Relaxed structures: F-43m GaSb(110) on R-3m SrCN2(11-20)

4 cells of GaSb(110) on 3 of SrCN2(11-20), with [1-11] along [1-102]; the film is strained by +2.1% and −4.0% in the plane and +0.1% along its normal. The learned potential PET-MAD placed the film on the substrate, for up to three pairs of terminations. DFT then relaxed up to 6 Å on each side of the interface, with the rest of the substrate held and the rest of the film rigid, and the same atoms of each slab alone.

The interface (30 C, 44 Ga, 60 N, 44 Sb and 30 Sr atoms), relaxed in r2SCAN+rVV10:
208
Lattice="8.243 6.2362 0 -8.356 6.2362 0 0 0 56" pbc="T T F"
C -5.571 6.248 6.944
C -0.038 6.248 6.944
C 5.495 6.248 6.944
Sr -1.385 3.13 7.033
N -6.584 5.555 6.973
N -1.051 5.555 6.973
N 4.482 5.555 6.973
N -4.557 6.94 6.952
N 0.976 6.94 6.952
N 6.509 6.94 6.952
Sr -4.208 9.366 7.033
Sr 1.324 9.366 7.033
N -3.05 3.634 8.843
N 2.483 3.634 8.843
Sr -8.345 6.241 8.754
Sr -2.812 6.241 8.754
Sr 2.721 6.241 8.754
N -0.341 9.87 8.843
N 0.254 2.61 8.866
C -4.164 3.121 8.86
C 1.369 3.121 8.86
N -2.568 8.847 8.866
N 2.964 8.847 8.866
C -1.454 9.357 8.86
N -6.709 5.734 10.812
N -1.176 5.734 10.812
N 4.357 5.734 10.812
C -5.587 6.236 10.802
C -0.054 6.236 10.802
C 5.479 6.236 10.802
N -4.464 6.739 10.801
N 1.069 6.739 10.801
N 6.602 6.739 10.801
Sr -1.409 3.118 10.853
Sr -4.232 9.355 10.853
Sr 1.301 9.355 10.853
Sr 0 0 12.806
N 0.232 2.61 12.806
C -4.178 3.118 12.806
C 1.355 3.118 12.806
N -3.055 3.626 12.806
N 2.478 3.626 12.806
Sr -2.823 6.236 12.806
Sr 2.71 6.236 12.806
N -2.591 8.846 12.806
N 2.942 8.846 12.806
C -1.468 9.354 12.806
N -0.345 9.863 12.806
Sr -1.411 3.118 14.782
Sr 4.121 3.118 14.782
N -6.712 5.728 14.782
N -1.179 5.728 14.782
N 4.354 5.728 14.782
C -5.589 6.236 14.782
C -0.057 6.236 14.782
C 5.476 6.236 14.782
N -4.467 6.744 14.782
N 1.066 6.744 14.782
N 6.599 6.744 14.782
Sr 1.298 9.354 14.782
Sr 0 0 16.758
N 0.232 2.61 16.758
C -4.178 3.118 16.758
C 1.355 3.118 16.758
N -3.055 3.626 16.758
N 2.478 3.626 16.758
Sr -2.823 6.236 16.758
Sr 2.71 6.236 16.758
N -2.591 8.846 16.758
N 2.942 8.846 16.758
C -1.468 9.354 16.758
N -0.345 9.863 16.758
Sr -1.411 3.118 18.734
Sr 4.121 3.118 18.734
N -6.712 5.728 18.734
N -1.179 5.728 18.734
N 4.354 5.728 18.734
C -5.589 6.236 18.734
C -0.057 6.236 18.734
C 5.476 6.236 18.734
N -4.467 6.744 18.734
N 1.066 6.744 18.734
N 6.599 6.744 18.734
Sr 1.298 9.354 18.734
N -3.126 3.668 20.594
N 0.28 2.631 20.655
Sr -8.341 6.243 20.669
Sr 2.677 6.22 20.715
Sr -2.871 6.263 20.694
N -2.576 8.869 20.746
C -1.447 9.363 20.7
C 4.015 9.368 20.686
N -0.323 9.857 20.655
C 1.411 3.104 20.767
N 2.909 8.833 20.775
N 2.543 3.582 20.872
N 6.376 6.812 22.41
Sr -1.49 3.128 22.562
N -1.188 5.72 22.617
C 5.281 6.294 22.607
N -6.702 5.744 22.736
C -0.078 6.247 22.664
N 1.032 6.772 22.713
Sr 1.269 9.384 22.735
N 4.187 5.769 22.806
C -5.591 6.278 22.768
N -4.476 6.802 22.787
Sr -4.084 9.399 22.841
N -1.116 9.966 23.697
N -3.554 3.561 24.068
N 0.352 2.374 24.164
Sr 7.91 6.192 24.359
C 1.414 2.81 24.532
C -1.555 9.218 24.545
Sr -2.743 6.107 24.6
C 3.758 9.266 24.618
Sr 2.531 6.176 24.711
N 2.509 3.283 24.922
N 2.753 8.727 25.161
N -2.059 8.466 25.406
Sb 0.222 5.032 26.907
Ga 2.503 3.623 26.957
Sb 4.692 5.082 26.978
Ga 2.429 9.441 27.056
Sb 0.301 10.922 27.068
Ga -1.864 9.422 27.182
Sb -3.914 4.944 27.294
Ga -1.769 3.594 27.682
Sb -5.952 8.042 29.054
Ga -7.893 6.256 29.176
Ga 0.281 6.323 29.222
Sb 2.395 7.861 29.184
Sb -1.657 1.596 29.327
Ga 4.473 6.287 29.274
Sb -1.809 7.895 29.305
Ga -3.934 6.41 29.431
Ga 2.388 3.193 31.342
Ga -1.718 3.241 31.422
Sb 0.342 4.83 31.397
Sb 4.47 4.787 31.425
Ga 2.336 9.408 31.361
Ga -1.773 9.483 31.41
Sb 0.309 11.065 31.401
Sb -3.852 4.779 31.466
Sb -1.718 1.698 33.559
Ga -7.994 6.339 33.559
Ga -3.844 6.339 33.559
Ga 0.305 6.339 33.559
Ga 4.455 6.339 33.559
Sb -5.924 7.934 33.559
Sb -1.775 7.934 33.559
Sb 2.375 7.934 33.559
Ga -1.741 3.22 35.721
Ga 2.408 3.22 35.721
Sb -3.821 4.816 35.721
Sb 0.329 4.816 35.721
Sb 4.478 4.816 35.721
Ga -1.798 9.457 35.721
Ga 2.352 9.457 35.721
Sb 0.272 11.052 35.721
Sb -1.718 1.698 37.882
Ga -7.994 6.339 37.882
Ga -3.844 6.339 37.882
Ga 0.305 6.339 37.882
Ga 4.455 6.339 37.882
Sb -5.924 7.934 37.882
Sb -1.775 7.934 37.882
Sb 2.375 7.934 37.882
Ga -1.741 3.22 40.043
Ga 2.408 3.22 40.043
Sb -3.821 4.816 40.043
Sb 0.329 4.816 40.043
Sb 4.478 4.816 40.043
Ga -1.798 9.457 40.043
Ga 2.352 9.457 40.043
Sb 0.272 11.052 40.043
Sb -1.718 1.698 42.205
Ga -7.994 6.339 42.205
Ga -3.844 6.339 42.205
Ga 0.305 6.339 42.205
Ga 4.455 6.339 42.205
Sb -5.924 7.934 42.205
Sb -1.775 7.934 42.205
Sb 2.375 7.934 42.205
Ga -1.738 3.23 44.35
Ga 2.411 3.23 44.35
Ga -1.795 9.466 44.35
Ga 2.355 9.466 44.35
Sb -3.819 4.837 44.387
Sb 0.33 4.837 44.387
Sb 4.48 4.837 44.387
Sb 0.274 11.073 44.387
Sb -1.716 1.684 46.495
Sb -5.922 7.92 46.495
Sb -1.772 7.92 46.495
Sb 2.378 7.92 46.495
Ga -7.99 6.306 46.628
Ga -3.84 6.306 46.628
Ga 0.31 6.306 46.628
Ga 4.459 6.306 46.628
Ga -1.747 3.689 48.16
Ga 2.402 3.689 48.16
Ga -1.804 9.925 48.16
Ga 2.346 9.925 48.16
Sb -3.823 5.022 48.966
Sb 0.327 5.022 48.966
Sb 4.477 5.022 48.966
Sb 0.27 11.258 48.966

The strained slab of F-43m GaSb(110) alone (44 Ga and 44 Sb atoms), relaxed in r2SCAN+rVV10:
88
Lattice="8.243 6.2362 0 -8.356 6.2362 0 0 0 35.84" pbc="T T F"
Sb -3.831 5.073 6.847
Sb 0.319 5.073 6.847
Sb 4.469 5.073 6.847
Sb 0.262 11.309 6.847
Ga -1.753 3.737 7.642
Ga 2.396 3.736 7.642
Ga -1.81 9.973 7.642
Ga 2.34 9.973 7.642
Ga -8.005 6.357 9.188
Ga -3.856 6.358 9.188
Ga 0.294 6.357 9.188
Ga 4.444 6.357 9.188
Sb -1.729 1.727 9.31
Sb -5.936 7.963 9.31
Sb -1.786 7.963 9.31
Sb 2.364 7.963 9.31
Sb -3.833 4.888 11.414
Sb 0.317 4.888 11.414
Sb 4.467 4.888 11.414
Sb 0.261 11.124 11.414
Ga -1.752 3.287 11.458
Ga 2.397 3.287 11.458
Ga -1.809 9.524 11.458
Ga 2.341 9.523 11.458
Sb -1.73 1.75 13.597
Ga -8.006 6.391 13.597
Ga -3.856 6.391 13.597
Ga 0.293 6.391 13.597
Ga 4.443 6.391 13.597
Sb -5.936 7.986 13.597
Sb -1.787 7.986 13.597
Sb 2.363 7.986 13.597
Ga -1.753 3.273 15.758
Ga 2.396 3.273 15.758
Sb -3.833 4.868 15.758
Sb 0.317 4.868 15.758
Sb 4.466 4.868 15.758
Ga -1.81 9.509 15.758
Ga 2.34 9.509 15.758
Sb 0.26 11.104 15.758
Sb -1.73 1.75 17.919
Ga -8.006 6.391 17.92
Ga -3.856 6.391 17.92
Ga 0.293 6.391 17.92
Ga 4.443 6.391 17.92
Sb -5.936 7.986 17.919
Sb -1.787 7.986 17.919
Sb 2.363 7.986 17.919
Ga -1.753 3.273 20.081
Ga 2.396 3.273 20.081
Sb -3.833 4.868 20.081
Sb 0.317 4.868 20.081
Sb 4.466 4.868 20.081
Ga -1.81 9.509 20.081
Ga 2.34 9.509 20.081
Sb 0.26 11.104 20.081
Sb -1.73 1.75 22.242
Ga -8.006 6.391 22.242
Ga -3.856 6.391 22.242
Ga 0.293 6.391 22.242
Ga 4.443 6.391 22.242
Sb -5.936 7.986 22.242
Sb -1.787 7.986 22.242
Sb 2.363 7.986 22.242
Ga -1.75 3.282 24.387
Ga 2.399 3.282 24.387
Sb -3.831 4.889 24.424
Sb 0.319 4.889 24.424
Sb 4.468 4.889 24.424
Ga -1.807 9.519 24.387
Ga 2.343 9.519 24.387
Sb 0.262 11.125 24.424
Sb -1.728 1.736 26.532
Sb -5.934 7.972 26.532
Sb -1.784 7.972 26.532
Sb 2.366 7.972 26.532
Ga -8.002 6.358 26.665
Ga -3.852 6.358 26.665
Ga 0.297 6.358 26.665
Ga 4.447 6.358 26.665
Ga -1.759 3.741 28.198
Ga 2.39 3.741 28.198
Ga -1.816 9.978 28.198
Ga 2.334 9.978 28.198
Sb -3.835 5.075 29.004
Sb 0.315 5.075 29.004
Sb 4.465 5.075 29.004
Sb 0.258 11.311 29.004
